Relaxed point defects in GaCuI4 (I-4)

Each is one defect in a periodic cell, named by the atoms that it adds and removes. Nearby atoms may have rearranged, and its site needn't be the most stable one. Unless it was free, the lattice is the bulk crystal's, which may come from another functional.

One I vacancy (Cu8Ga8I31, charge +1), relaxed in r2SCAN:
47
Lattice="-12.6144 0 0 0 -12.6144 0 -6.3072 -6.3072 11.4195" pbc="T T T"
Ga -6.302 -6.314 0.009
I -4.801 -11.068 1.45
I -1.525 -7.859 1.404
I -7.751 -1.535 1.438
I -7.775 -7.852 1.457
I -11.111 -4.813 1.475
I -4.805 -4.804 1.471
I -1.508 -1.587 1.495
Cu -6.272 -3.157 2.845
Cu -6.294 -9.455 2.866
Cu -12.573 -3.224 2.896
Cu -12.936 -8.891 3.362
I -11.005 -14.262 4.24
I -4.666 -14.269 4.243
I -10.817 -7.903 4.204
I -14.252 -4.654 4.244
I -7.921 -4.615 4.242
I -7.893 -10.97 4.257
I -14.165 -10.884 4.312
I -4.669 -7.97 4.265
Ga -15.762 -15.754 5.702
Ga -9.417 -9.495 5.71
Ga -9.468 -3.149 5.69
Ga -3.19 -9.456 5.752
I -10.991 -4.681 7.111
I -4.646 -4.701 7.119
I -14.283 -14.256 7.185
I -7.994 -14.283 7.204
I -10.934 -10.969 7.163
I -4.647 -11.025 7.169
I -14.269 -7.955 7.203
I -7.944 -7.911 7.15
Cu -9.519 -6.305 8.474
Cu -15.693 -6.225 8.485
Cu -15.753 -12.617 8.584
Cu -9.473 -12.609 8.554
I -7.772 -17.477 9.872
I -11.088 -14.095 9.949
I -14.153 -17.408 9.994
I -17.391 -14.106 9.979
I -14.134 -11.131 9.966
I -7.845 -11.125 9.965
I -17.198 -7.808 10.033
I -11.052 -7.782 9.957
Ga -6.748 -6.901 10.88
Ga -12.592 -18.904 11.412
Ga -6.306 -12.608 11.416

One I vacancy (Cu8Ga8I31, charge -1), relaxed in r2SCAN:
47
Lattice="-12.6144 0 0 0 -12.6144 0 -6.3072 -6.3072 11.4195" pbc="T T T"
Ga -12.279 -12.031 0.531
I -1.529 -7.928 1.318
I -4.799 -11.132 1.424
I -7.739 -7.865 1.429
I -4.808 -4.76 1.429
I -7.791 -1.548 1.425
I -1.526 -1.524 1.446
I -11.211 -4.856 1.515
Cu -6.267 -9.511 2.818
Cu -12.761 -3.142 2.804
Cu -6.307 -3.145 2.839
Cu -12.884 -9.146 3.128
I -10.865 -8.037 4.104
I -11.027 -14.331 4.17
I -14.231 -10.992 4.2
I -7.875 -10.993 4.238
I -4.662 -8.004 4.222
I -7.918 -4.642 4.243
I -4.705 -14.314 4.284
I -14.268 -4.706 4.284
Ga -15.74 -9.479 5.694
Ga -9.406 -9.507 5.702
Ga -9.502 -3.159 5.671
Ga -3.189 -3.223 5.724
I -14.285 -14.26 7.131
I -8.006 -14.24 7.111
I -10.954 -11.027 7.107
I -14.254 -7.943 7.115
I -10.983 -4.748 7.053
I -4.602 -10.988 7.163
I -8.001 -7.95 7.184
I -4.628 -4.718 7.233
Cu -15.739 -12.637 8.545
Cu -9.449 -12.619 8.545
Cu -15.8 -6.434 8.635
Cu -9.439 -6.241 8.583
I -14.135 -17.473 9.934
I -7.893 -17.378 9.925
I -17.384 -14.114 9.932
I -7.839 -11.129 9.936
I -11.086 -7.806 9.915
I -11.06 -14.107 9.951
I -14.168 -11.133 9.981
I -17.421 -7.716 10.078
Ga -12.589 -12.608 11.393
Ga -6.312 -12.628 11.376
Ga -12.603 -6.34 11.382

One Ga vacancy (Cu8Ga7I32, charge -3), relaxed in r2SCAN:
47
Lattice="-12.6144 0 0 0 -12.6144 0 -6.3072 -6.3072 11.4195" pbc="T T T"
Ga -0.008 -6.311 0.012
I -7.797 -7.908 1.39
I -4.828 -4.712 1.393
I -4.815 -11.121 1.48
I -10.897 -10.962 1.481
I -1.42 -7.834 1.512
I -11.2 -4.798 1.514
I -1.718 -1.66 1.483
I -7.801 -1.503 1.473
Cu -12.376 -9.479 2.801
Cu -6.296 -9.481 2.835
Cu -12.846 -3.139 2.802
Cu -6.324 -3.129 2.84
I -11.042 -14.306 4.074
I -14.191 -10.927 4.073
I -4.701 -7.976 4.255
I -7.921 -4.636 4.257
I -4.748 -14.344 4.362
I -7.874 -10.886 4.356
I -10.951 -7.896 4.375
I -14.278 -4.717 4.38
Ga -9.55 -15.717 5.621
Ga -15.685 -9.515 5.609
Ga -9.411 -9.378 5.797
Ga -3.211 -3.241 5.8
I -4.575 -11.056 7.045
I -14.2 -7.982 7.035
I -8.041 -14.182 7.062
I -10.947 -11.016 7.148
I -11.018 -4.646 7.056
I -14.289 -14.229 7.162
I -4.614 -4.736 7.346
I -7.994 -7.903 7.35
Cu -15.793 -12.626 8.574
Cu -9.443 -12.602 8.582
Cu -15.775 -6.546 8.608
Cu -9.43 -6.074 8.614
I -14.133 -17.504 9.902
I -7.931 -17.225 9.933
I -17.426 -14.105 9.941
I -7.817 -11.125 9.949
I -17.253 -8.031 9.929
I -11.092 -7.719 9.908
I -11.018 -14.103 10.03
I -14.234 -11.118 10.032
Ga -12.625 -12.609 11.412
Ga -12.616 -6.305 11.407

One Ga vacancy (Cu8Ga7I32, charge -2, atomic moments summing to 0.8 μB), relaxed in r2SCAN:
47
Lattice="-12.6144 0 0 0 -12.6144 0 -6.3072 -6.3072 11.4195" pbc="T T T"
Ga -6.311 -0.002 0.002
I -11.021 -11.05 1.408
I -7.793 -7.882 1.416
I -4.829 -4.752 1.431
I -1.561 -1.535 1.423
I -4.812 -11.121 1.479
I -1.444 -7.838 1.479
I -11.184 -4.805 1.499
I -7.8 -1.512 1.475
Cu -12.839 -3.136 2.745
Cu -12.393 -9.495 2.752
Cu -6.293 -9.476 2.839
Cu -6.322 -3.143 2.848
I -11.042 -14.309 4.134
I -14.19 -10.925 4.139
I -4.679 -7.981 4.243
I -4.7 -14.34 4.307
I -7.905 -10.896 4.312
I -10.986 -7.937 4.312
I -14.254 -4.697 4.318
I -7.932 -4.636 4.259
Ga -9.535 -15.729 5.645
Ga -15.698 -9.492 5.641
Ga -9.429 -9.395 5.767
Ga -3.193 -3.237 5.768
I -8.03 -14.218 7.106
I -4.589 -10.999 7.106
I -14.232 -7.944 7.091
I -11 -4.67 7.089
I -14.298 -14.251 7.166
I -10.942 -10.995 7.159
I -8.011 -7.893 7.288
I -4.612 -4.741 7.282
Cu -15.784 -12.626 8.559
Cu -9.448 -12.602 8.575
Cu -15.782 -6.529 8.668
Cu -9.448 -6.092 8.667
I -14.125 -17.479 9.92
I -17.418 -14.106 9.939
I -11.101 -7.751 9.93
I -7.871 -17.332 9.979
I -11.042 -14.101 10
I -14.194 -11.134 10
I -7.825 -11.117 9.955
I -17.322 -7.878 10.046
Ga -12.617 -12.617 11.415
Ga -6.314 -12.619 11.416

One interstitial I atom (Cu8Ga8I33, charge +1), loosely relaxed in r2SCAN:
49
Lattice="-12.6144 0 0 0 -12.6144 0 -6.3072 -6.3072 11.4195" pbc="T T T"
Ga -0.101 -0.508 0.022
Ga -6.251 -0.055 0.032
I -11.009 -9.633 0.402
I -1.709 -7.507 1.33
I -4.8 -11.067 1.443
I -7.709 -7.724 1.359
I -11.167 -4.696 1.514
I -4.767 -4.714 1.469
I -1.669 -1.875 1.508
I -7.712 -1.571 1.523
I -11.123 -12.06 1.907
Cu -6.29 -9.396 2.768
Cu -12.811 -8.761 2.936
Cu -6.238 -3.172 2.938
Cu -12.744 -3.293 3.041
I -14.113 -10.697 4.043
I -8.001 -10.827 4.124
I -4.714 -7.908 4.214
I -10.923 -7.684 4.219
I -7.951 -4.621 4.256
I -4.634 -14.326 4.352
I -11.203 -14.43 4.526
I -14.281 -4.783 4.484
Ga -3.107 -9.373 5.588
Ga -9.487 -9.33 5.616
Ga -9.417 -15.804 5.811
Ga -15.805 -15.834 5.858
I -4.562 -11.042 6.933
I -11.003 -10.865 7.02
I -7.964 -14.098 7.081
I -7.935 -7.889 7.086
I -14.303 -7.941 7.184
I -14.271 -14.334 7.31
I -4.724 -4.672 7.345
I -10.828 -4.664 7.375
Cu -9.495 -12.455 8.419
Cu -15.555 -12.397 8.412
Cu -15.816 -6.361 8.605
Cu -9.397 -6.417 8.648
I -7.873 -10.889 9.74
I -17.489 -13.652 9.825
I -11.056 -13.949 9.856
I -17.365 -8.028 9.906
I -14.11 -17.553 9.972
I -14.093 -10.956 9.955
I -11.062 -7.871 9.988
I -7.781 -17.67 10.174
Ga -12.54 -12.48 11.363
Ga -6.499 -12.242 11.407

One interstitial I atom (Cu8Ga8I33, charge -1), loosely relaxed in r2SCAN:
49
Lattice="-12.6144 0 0 0 -12.6144 0 -6.3072 -6.3072 11.4195" pbc="T T T"
Ga -12.485 -12.61 0.048
Ga -6.806 -6.316 0.024
Ga -0.305 -6.345 0.045
I -4.992 -10.949 1.31
I -5.043 -4.876 1.279
I -7.865 -1.485 1.337
I -10.942 -11.141 1.522
I -11.199 -4.723 1.509
I -1.405 -1.464 1.499
I -8.119 -7.73 1.761
I -13.59 -7.673 2.367
Cu -6.427 -3.198 2.674
Cu -6.468 -9.411 2.836
Cu -12.554 -3.102 2.929
Cu -12.348 -9.764 3.136
I -4.764 -14.272 3.952
I -4.649 -8.028 4.1
I -8.038 -4.584 4.159
I -14.177 -11.137 4.327
I -14.294 -4.517 4.282
I -11.031 -14.179 4.406
I -7.851 -10.985 4.364
I -10.911 -8.175 4.673
Ga -3.141 -9.523 5.576
Ga -3.367 -3.09 5.575
Ga -9.348 -15.627 5.724
Ga -9.256 -9.554 6.007
I -7.622 -14.167 6.931
I -4.703 -10.967 7.012
I -14.325 -7.94 7.036
I -4.805 -4.727 6.988
I -14.609 -14.187 7.098
I -7.775 -7.819 7.233
I -10.755 -4.53 7.291
I -10.649 -11.145 7.487
Cu -15.871 -6.302 8.34
Cu -8.701 -12.399 8.545
Cu -16.027 -12.577 8.598
Cu -9.312 -6.254 8.637
I -14.242 -17.488 9.762
I -12.208 -14.263 9.778
I -7.225 -10.635 9.789
I -11.042 -7.728 9.93
I -14.544 -10.99 10.043
I -17.279 -7.741 9.961
I -7.715 -17.408 10.075
I -17.452 -14.098 10.124
I -8.921 -13.803 10.672
Ga -12.692 -6.267 11.286

One interstitial Cu atom (Cu9Ga8I32, charge +1), relaxed in r2SCAN:
49
Lattice="-12.6144 0 0 0 -12.6144 0 -6.3072 -6.3072 11.4195" pbc="T T T"
Ga -0.009 -12.606 0.001
Ga -6.299 -0.008 0.007
I -11.158 -11.042 1.446
I -1.549 -7.836 1.43
I -4.764 -4.799 1.437
I -7.762 -1.578 1.447
I -4.79 -11.102 1.467
I -7.769 -7.821 1.482
I -11.15 -4.805 1.48
I -1.505 -1.53 1.454
Cu -6.274 -9.46 2.813
Cu -12.628 -3.155 2.813
Cu -12.619 -9.451 2.896
Cu -3.144 -6.313 2.859
Cu -6.301 -3.164 2.896
I -4.664 -14.292 4.234
I -14.264 -10.932 4.239
I -10.986 -7.964 4.242
I -7.936 -4.65 4.248
I -11.049 -14.304 4.265
I -7.874 -10.916 4.258
I -4.669 -7.917 4.289
I -14.253 -4.691 4.282
Ga -9.45 -9.457 5.696
Ga -9.471 -3.15 5.7
Ga -3.239 -15.782 5.762
Ga -15.689 -9.445 5.773
I -7.968 -14.231 7.131
I -10.949 -11.011 7.111
I -14.311 -14.287 7.181
I -4.612 -10.949 7.184
I -14.232 -7.897 7.2
I -7.977 -7.925 7.162
I -10.946 -4.692 7.153
I -4.677 -4.74 7.186
Cu -9.464 -12.617 8.518
Cu -15.765 -12.616 8.574
Cu -15.755 -6.305 8.609
Cu -9.462 -6.303 8.557
I -11.04 -14.14 9.942
I -7.898 -11.088 9.947
I -14.15 -17.426 10.005
I -7.841 -17.437 9.952
I -17.445 -14.071 9.96
I -14.105 -11.151 9.96
I -17.38 -7.794 9.998
I -11.071 -7.789 9.964
Ga -12.601 -12.691 11.37
Ga -6.336 -12.533 11.372

One interstitial Ga atom (Cu8Ga9I32, charge +3), relaxed in r2SCAN:
49
Lattice="-12.6144 0 0 0 -12.6144 0 -6.3072 -6.3072 11.4195" pbc="T T T"
Ga -6.407 -12.55 0.185
Ga -12.507 -6.365 0.183
I -11.108 -4.672 1.444
I -7.806 -1.641 1.436
I -11.224 -11.206 1.541
I -4.79 -11.126 1.521
I -1.508 -7.801 1.506
I -7.687 -7.724 1.53
I -4.734 -4.672 1.486
I -1.564 -1.649 1.492
Cu -6.274 -9.469 2.906
Cu -12.628 -9.439 2.897
Cu -12.627 -3.271 3.02
Cu -6.286 -3.042 3.011
I -7.962 -10.965 4.172
I -10.974 -7.935 4.191
I -11.045 -14.291 4.285
I -4.626 -14.225 4.336
I -14.246 -10.95 4.254
I -4.676 -7.953 4.267
I -14.282 -4.714 4.341
I -7.875 -4.626 4.275
Ga -9.472 -9.461 5.625
Ga -3.161 -9.465 5.708
Ga -9.453 -3.148 5.698
Ga -15.756 -15.77 5.793
I -7.979 -14.183 7.123
I -4.664 -11.006 7.131
I -11.016 -10.943 7.083
I -7.908 -7.991 7.08
I -10.919 -4.72 7.137
I -14.238 -14.267 7.237
I -14.286 -7.962 7.181
I -4.665 -4.656 7.237
Cu -9.565 -12.599 8.395
Cu -9.341 -6.323 8.396
Cu -15.747 -12.589 8.497
Cu -15.786 -6.326 8.525
I -14.023 -17.532 9.876
I -17.499 -13.999 9.88
I -14.107 -11.098 9.892
I -7.94 -11.05 9.921
I -10.971 -7.865 9.925
I -17.431 -7.818 9.912
I -7.955 -17.419 9.982
I -10.967 -14.113 9.976
Ga -6.253 -18.818 11.238
Ga -12.676 -12.716 11.223
Ga -9.456 -9.46 11.409

One interstitial Ga atom (Cu8Ga9I32, charge +1), relaxed in r2SCAN:
49
Lattice="-12.6144 0 0 0 -12.6144 0 -6.3072 -6.3072 11.4195" pbc="T T T"
Ga -6.287 -12.61 0.013
I -11.056 -11.005 1.433
I -7.825 -7.936 1.392
I -1.39 -7.801 1.36
I -11.115 -4.716 1.365
Ga -1.991 -4.498 1.425
I -4.798 -11.103 1.487
I -5.071 -4.828 1.493
I -7.828 -1.485 1.463
I -1.414 -1.343 1.574
Cu -6.285 -9.459 2.857
Cu -12.534 -9.408 2.856
Cu -12.629 -3.149 2.886
Cu -6.438 -3.059 2.938
I -4.564 -14.36 4.159
I -10.93 -14.297 4.226
I -14.215 -10.863 4.192
I -4.681 -7.933 4.225
I -7.926 -10.925 4.251
I -10.962 -7.906 4.266
I -7.921 -4.685 4.284
I -14.011 -4.681 4.535
Ga -9.448 -9.437 5.701
Ga -3.145 -9.419 5.674
Ga -9.457 -3.198 5.719
Ga -15.733 -15.757 5.772
I -7.949 -14.262 7.12
I -14.213 -14.173 7.108
I -10.958 -10.97 7.134
I -4.635 -11.008 7.061
I -14.285 -7.948 7.195
I -7.954 -7.947 7.192
I -10.913 -4.686 7.225
I -4.619 -4.68 7.171
Cu -9.495 -12.644 8.446
Cu -15.714 -12.546 8.461
Cu -15.744 -6.295 8.579
Cu -9.436 -6.339 8.593
I -7.69 -11.206 9.724
I -14.105 -17.437 9.946
I -17.232 -14.14 9.882
I -14.133 -11.106 9.913
I -7.848 -17.416 9.98
I -11.027 -14.105 9.954
I -17.391 -7.769 9.959
I -11.061 -7.813 10.003
Ga -18.765 -12.667 11.264
Ga -12.712 -12.719 11.319
Ga -18.84 -18.822 11.388

I in place of one Cu atom (Cu7Ga8I33, charge -2), loosely relaxed in r2SCAN:
48
Lattice="-12.6144 0 0 0 -12.6144 0 -6.3072 -6.3072 11.4195" pbc="T T T"
Ga -6.286 -6.32 0.082
Ga -0.104 -5.903 0.121
Ga -12.668 -12.138 0.193
I -10.404 -11.491 1.277
I -4.832 -11.256 1.264
I -1.276 -10.113 1.298
I -10.997 -4.487 1.428
I -7.792 -1.697 1.355
I -1.439 -1.51 1.354
I -7.714 -7.939 1.498
I -4.905 -4.704 1.55
I -1.734 -6.747 1.796
Cu -6.241 -9.689 2.78
Cu -12.505 -2.902 2.843
Cu -6.342 -3.078 2.974
I -11.056 -8.237 4.033
I -7.818 -11.125 4.249
I -4.532 -8.326 4.2
I -4.729 -14.19 4.328
I -10.884 -14.119 4.309
I -7.953 -4.592 4.331
I -14.055 -4.284 4.448
I -14.23 -11.496 4.813
Ga -9.497 -9.557 5.491
Ga -15.809 -15.651 5.825
Ga -9.479 -15.695 5.775
Ga -15.714 -9.782 5.836
I -8.028 -8.015 6.915
I -4.623 -4.808 6.992
I -10.904 -11.037 7.118
I -14.294 -8.032 7.101
I -11.012 -4.66 7.113
I -7.949 -14.211 7.239
I -4.775 -10.985 7.395
I -14.504 -14.324 7.614
Cu -9.566 -6.451 8.357
Cu -15.865 -6.476 8.514
Cu -9.39 -12.514 8.606
Cu -16.028 -12.617 8.856
I -7.674 -17.661 9.328
I -14.072 -17.596 9.734
I -7.819 -10.865 9.828
I -11.073 -7.929 9.847
I -17.526 -7.76 9.909
I -14.165 -11.185 10.042
I -10.947 -14.023 10.074
I -17.632 -14.027 10.319
Ga -12.665 -6.462 11.289

I in place of one Cu atom (Cu7Ga8I33, charge -1, atomic moments summing to 0.7 μB), relaxed in r2SCAN:
48
Lattice="-12.6144 0 0 0 -12.6144 0 -6.3072 -6.3072 11.4195" pbc="T T T"
Ga -6.335 -0.108 0.025
Ga -6.27 -6.366 0.131
Ga -12.654 -6.025 0.074
I -0.938 -10.292 0.263
Ga -12.193 -12.471 0.465
I -4.821 -11.197 1.447
I -11.036 -4.495 1.387
I -7.788 -7.934 1.506
I -7.723 -1.738 1.47
I -1.358 -1.436 1.526
I -4.819 -4.845 1.635
I -1.518 -7.175 1.763
I -10.329 -11.546 1.859
Cu -6.29 -9.568 2.884
Cu -12.575 -3.095 2.934
Cu -6.252 -3.197 3.043
I -10.998 -8.217 4.071
I -14.37 -10.973 4.3
I -4.744 -8.004 4.304
I -14.31 -4.474 4.283
I -10.99 -14.298 4.405
I -4.731 -14.17 4.36
I -7.701 -11.117 4.43
I -7.913 -4.671 4.417
Ga -9.562 -9.662 5.535
Ga -15.777 -9.479 5.738
Ga -15.738 -15.594 5.799
Ga -9.53 -3.227 5.84
I -11.287 -4.816 6.911
I -11.063 -11.11 7.089
I -8.164 -8.155 7.074
I -14.292 -7.862 7.126
I -8.071 -14.191 7.217
I -4.575 -4.545 7.225
I -14.271 -14.102 7.302
I -4.639 -10.821 7.39
Cu -9.922 -6.59 8.206
Cu -9.515 -12.526 8.605
Cu -15.757 -6.277 8.574
Cu -15.794 -12.513 8.695
I -8.035 -5.093 8.87
I -7.872 -10.966 9.898
I -17.543 -7.576 9.918
I -14.088 -17.478 9.981
I -11.179 -7.965 9.962
I -10.978 -14.099 10.105
I -17.446 -13.925 10.098
I -14.059 -11.148 10.082

I in place of one Ga atom (Cu8Ga7I33, charge +2), relaxed in r2SCAN:
48
Lattice="-12.6144 0 0 0 -12.6144 0 -6.3072 -6.3072 11.4195" pbc="T T T"
Ga -6.275 -12.57 0.013
I -4.857 -4.771 1.403
I -11.205 -4.646 1.392
I -7.774 -1.515 1.427
I -4.827 -11.028 1.492
I -1.401 -7.876 1.464
I -7.869 -7.787 1.451
I -10.833 -11.075 1.865
I -1.88 -1.588 2.013
Cu -12.363 -9.409 2.798
Cu -6.331 -3.172 2.836
Cu -6.356 -9.384 2.86
Cu -12.77 -3.229 2.929
I -11.016 -14.339 4.233
I -14.223 -10.861 4.203
I -8.045 -10.85 4.161
I -7.913 -4.691 4.249
I -4.713 -14.324 4.268
I -4.752 -7.921 4.278
I -14.28 -4.794 4.319
I -11.083 -7.82 4.359
Ga -3.216 -9.491 5.643
Ga -9.552 -3.285 5.649
Ga -9.578 -9.417 5.738
Ga -15.734 -3.175 5.715
I -4.687 -11.097 7.038
I -11.111 -4.79 7.049
I -14.247 -14.219 7.104
I -10.984 -11.083 7.107
I -14.222 -8.029 7.105
I -8.039 -7.966 7.187
I -4.59 -4.684 7.174
I -8.088 -14.465 7.299
Cu -15.504 -6.242 8.409
Cu -15.771 -12.624 8.519
Cu -9.494 -6.147 8.509
Cu -9.506 -12.68 8.557
I -17.055 -7.909 9.523
I -7.796 -17.264 9.57
I -7.877 -11.181 9.936
I -14.215 -11.098 9.934
I -14.089 -17.363 9.96
I -17.355 -14.11 9.974
I -11.169 -14.106 9.962
I -10.985 -7.717 10.001
I -6.603 -6.983 11.237
Ga -12.688 -12.587 11.397
Ga -6.292 -12.608 11.39

I in place of one Ga atom (Cu8Ga7I33, charge -2), loosely relaxed in r2SCAN:
48
Lattice="-12.6144 0 0 0 -12.6144 0 -6.3072 -6.3072 11.4195" pbc="T T T"
Ga -6.341 -12.619 0.049
I -12.589 -12.594 1.172
I -10.709 -10.419 1.4
I -7.766 -7.851 1.4
I -1.448 -7.746 1.428
I -11.139 -4.882 1.415
I -4.846 -4.759 1.394
I -1.868 -2.16 1.355
I -4.851 -11.123 1.548
I -7.819 -1.53 1.53
Cu -12.829 -3.442 2.825
Cu -6.274 -9.391 2.874
Cu -12.39 -9.164 2.864
Cu -6.345 -3.208 2.86
I -11.155 -14.437 4.07
I -14.069 -10.8 4.081
I -4.614 -7.924 4.238
I -7.981 -4.693 4.243
I -4.731 -14.439 4.367
I -7.878 -10.764 4.405
I -10.892 -7.73 4.415
I -14.33 -4.863 4.383
Ga -15.597 -9.424 5.624
Ga -9.625 -3.196 5.607
Ga -15.826 -3.33 5.82
Ga -9.409 -9.269 5.861
I -8.134 -14.137 6.871
I -4.477 -11.111 6.871
I -14.078 -7.956 7.066
I -11.136 -4.647 7.065
I -14.256 -14.339 7.15
I -10.966 -10.903 7.175
I -4.629 -4.836 7.348
I -7.997 -7.78 7.408
Cu -15.699 -12.61 8.472
Cu -9.52 -12.643 8.489
Cu -15.725 -6.567 8.586
Cu -9.525 -6.042 8.639
I -8.202 -16.937 9.846
I -17.437 -14.071 9.753
I -7.794 -11.173 9.766
I -17.077 -8.279 9.776
I -14.16 -17.509 9.958
I -10.997 -14.136 10.01
I -14.213 -11.112 9.973
I -11.127 -7.715 9.951
Ga -12.611 -12.617 11.314
Ga -6.301 -12.621 11.286

I in place of one Ga atom (Cu8Ga7I33, charge +1, atomic moments summing to 0.8 μB), loosely relaxed in r2SCAN:
48
Lattice="-12.6144 0 0 0 -12.6144 0 -6.3072 -6.3072 11.4195" pbc="T T T"
Ga -6.259 -12.562 0.021
I -4.857 -4.771 1.411
I -11.209 -4.635 1.387
I -7.77 -1.5 1.423
I -4.815 -11.033 1.518
I -1.408 -7.853 1.47
I -7.865 -7.816 1.452
I -10.876 -11.036 1.763
I -1.915 -1.589 2.045
Cu -12.384 -9.411 2.803
Cu -6.33 -3.159 2.825
Cu -6.345 -9.388 2.87
Cu -12.759 -3.214 2.943
I -10.997 -14.318 4.21
I -14.219 -10.853 4.201
I -7.994 -10.883 4.207
I -7.922 -4.663 4.239
I -4.74 -14.329 4.307
I -4.745 -7.923 4.299
I -14.28 -4.775 4.327
I -11.062 -7.86 4.376
Ga -9.552 -3.256 5.646
Ga -9.539 -9.462 5.731
Ga -3.195 -9.473 5.661
Ga -15.736 -3.165 5.729
I -4.658 -11.099 7.027
I -11.141 -4.751 7.016
I -14.246 -14.215 7.117
I -10.972 -11.099 7.109
I -14.201 -8.014 7.116
I -8.048 -7.955 7.17
I -4.589 -4.67 7.191
I -8.095 -14.466 7.303
Cu -15.501 -6.221 8.423
Cu -9.54 -6.134 8.442
Cu -15.77 -12.623 8.519
Cu -9.504 -12.673 8.568
I -16.997 -7.952 9.543
I -7.83 -17.299 9.587
I -7.872 -11.172 9.925
I -14.206 -11.111 9.945
I -14.054 -17.358 9.958
I -17.373 -14.094 9.962
I -11.151 -14.106 9.994
I -10.983 -7.698 9.991
I -6.725 -7.137 11.124
Ga -12.691 -12.596 11.413
Ga -6.294 -12.599 11.391

I in place of one Ga atom (Cu8Ga7I33, charge -1, atomic moments summing to 0.8 μB), relaxed in r2SCAN:
48
Lattice="-12.6144 0 0 0 -12.6144 0 -6.3072 -6.3072 11.4195" pbc="T T T"
Ga -6.329 -12.627 0.041
I -12.563 -12.592 1.167
I -1.855 -2.138 1.345
I -10.685 -10.423 1.371
I -7.771 -7.853 1.416
I -1.45 -7.784 1.396
I -11.139 -4.87 1.395
I -4.839 -4.756 1.429
I -4.847 -11.118 1.519
I -7.818 -1.522 1.511
Cu -12.387 -9.189 2.838
Cu -12.823 -3.432 2.816
Cu -6.28 -9.41 2.88
Cu -6.352 -3.195 2.878
I -11.16 -14.444 4.094
I -14.054 -10.818 4.102
I -4.6 -7.939 4.216
I -7.996 -4.689 4.235
I -4.728 -14.415 4.367
I -7.875 -10.782 4.411
I -10.927 -7.738 4.408
I -14.314 -4.867 4.373
Ga -15.611 -9.432 5.61
Ga -9.613 -3.199 5.62
Ga -9.431 -9.285 5.834
Ga -15.81 -3.317 5.791
I -8.134 -14.18 6.941
I -4.476 -11.036 6.974
I -14.249 -14.337 7.126
I -14.125 -7.958 7.108
I -11.123 -4.654 7.102
I -10.979 -10.908 7.153
I -4.631 -4.812 7.307
I -8.006 -7.797 7.364
Cu -15.686 -12.635 8.469
Cu -9.529 -12.617 8.481
Cu -15.708 -6.552 8.641
Cu -9.549 -6.057 8.664
I -17.432 -14.069 9.746
I -8.112 -17.043 9.83
I -7.798 -11.17 9.771
I -17.228 -8.101 9.807
I -14.121 -17.494 9.921
I -11.131 -7.75 9.944
I -11.037 -14.11 9.982
I -14.164 -11.142 9.953
Ga -6.302 -12.626 11.283
Ga -12.6 -12.617 11.374

Cu in place of one I atom (Cu9Ga8I31, charge +2), relaxed in r2SCAN:
48
Lattice="-12.6144 0 0 0 -12.6144 0 -6.3072 -6.3072 11.4195" pbc="T T T"
Ga -12.587 -6.193 0.03
Ga -6.215 -12.624 0.07
Ga -6.268 -6.346 0.062
I -1.513 -7.925 1.379
I -4.709 -11.103 1.511
I -7.72 -7.903 1.505
I -4.768 -4.826 1.502
I -7.687 -1.546 1.521
I -11.067 -4.843 1.566
I -1.478 -1.621 1.603
Cu -6.23 -9.508 2.907
Cu -6.218 -3.187 2.905
Cu -12.538 -3.248 2.987
Cu -12.909 -8.975 3.38
I -10.815 -7.934 4.206
I -10.951 -14.264 4.273
I -4.593 -14.323 4.304
I -7.864 -11.007 4.283
I -14.162 -10.928 4.336
I -4.643 -7.987 4.318
I -14.198 -4.736 4.302
I -7.885 -4.641 4.287
Ga -9.394 -9.525 5.703
Ga -9.423 -3.161 5.721
Ga -15.774 -9.468 5.788
Ga -15.716 -3.214 5.751
I -7.926 -7.903 7.127
I -14.165 -14.378 7.228
I -4.621 -11.086 7.17
I -10.908 -10.967 7.193
I -4.597 -4.74 7.213
I -11.016 -4.611 7.169
I -7.944 -14.295 7.255
I -14.237 -8.022 7.28
Cu -9.809 -6.559 8.204
Cu -15.416 -12.472 8.308
Cu -9.442 -12.612 8.567
Cu -15.608 -6.248 8.557
I -7.779 -17.598 9.907
I -14.051 -17.432 10.045
I -17.375 -14.113 10.037
I -11.065 -14.093 9.957
I -7.832 -11.1 9.985
I -11.008 -7.848 10.029
I -14.165 -11.147 10.08
I -17.077 -7.795 10.174
Cu -6.749 -15.481 10.786
Ga -6.625 -6.954 11.047

Cu in place of one I atom (Cu9Ga8I31, charge -2), relaxed in r2SCAN:
48
Lattice="-12.6144 0 0 0 -12.6144 0 -6.3072 -6.3072 11.4195" pbc="T T T"
Ga -12.229 -12.409 0.043
Ga -12.643 -6.403 0.067
I -1.426 -1.66 1.174
I -4.896 -4.735 1.313
I -7.808 -7.829 1.382
I -7.809 -1.507 1.394
I -4.84 -11.039 1.497
I -11.134 -4.851 1.474
I -1.541 -7.878 1.567
Cu -11.996 -11.334 2.014
Cu -12.676 -3.125 2.743
Cu -6.324 -3.128 2.79
Cu -6.306 -9.37 2.903
Cu -12.561 -9.022 3.143
I -4.659 -14.274 4.141
I -13.269 -11.202 4.107
I -8.08 -10.882 4.123
I -10.983 -14.339 4.18
I -14.23 -4.62 4.225
I -4.692 -8.003 4.283
I -10.742 -7.719 4.267
I -7.848 -4.626 4.261
Ga -3.18 -3.155 5.644
Ga -9.385 -9.366 5.748
Ga -9.446 -3.154 5.689
Ga -15.666 -9.938 5.843
I -7.97 -14.132 7.039
I -14.401 -14.175 7.127
I -14.043 -7.728 7.065
I -10.949 -4.695 7.116
I -4.604 -4.66 7.149
I -7.867 -7.918 7.22
I -10.863 -10.828 7.288
I -5.195 -11.351 7.382
Cu -15.642 -6.334 8.446
Cu -9.447 -12.633 8.545
Cu -9.394 -6.258 8.538
Cu -16.059 -12.726 8.594
I -17.307 -7.776 9.802
I -7.771 -17.41 9.876
I -11.157 -14.087 9.861
I -14.326 -11.181 9.858
I -11.059 -7.699 9.969
I -14.222 -17.373 10.05
I -7.953 -11.233 10.146
I -17.43 -14.324 10.181
Ga -12.711 -12.584 11.311
Ga -12.603 -18.845 11.405
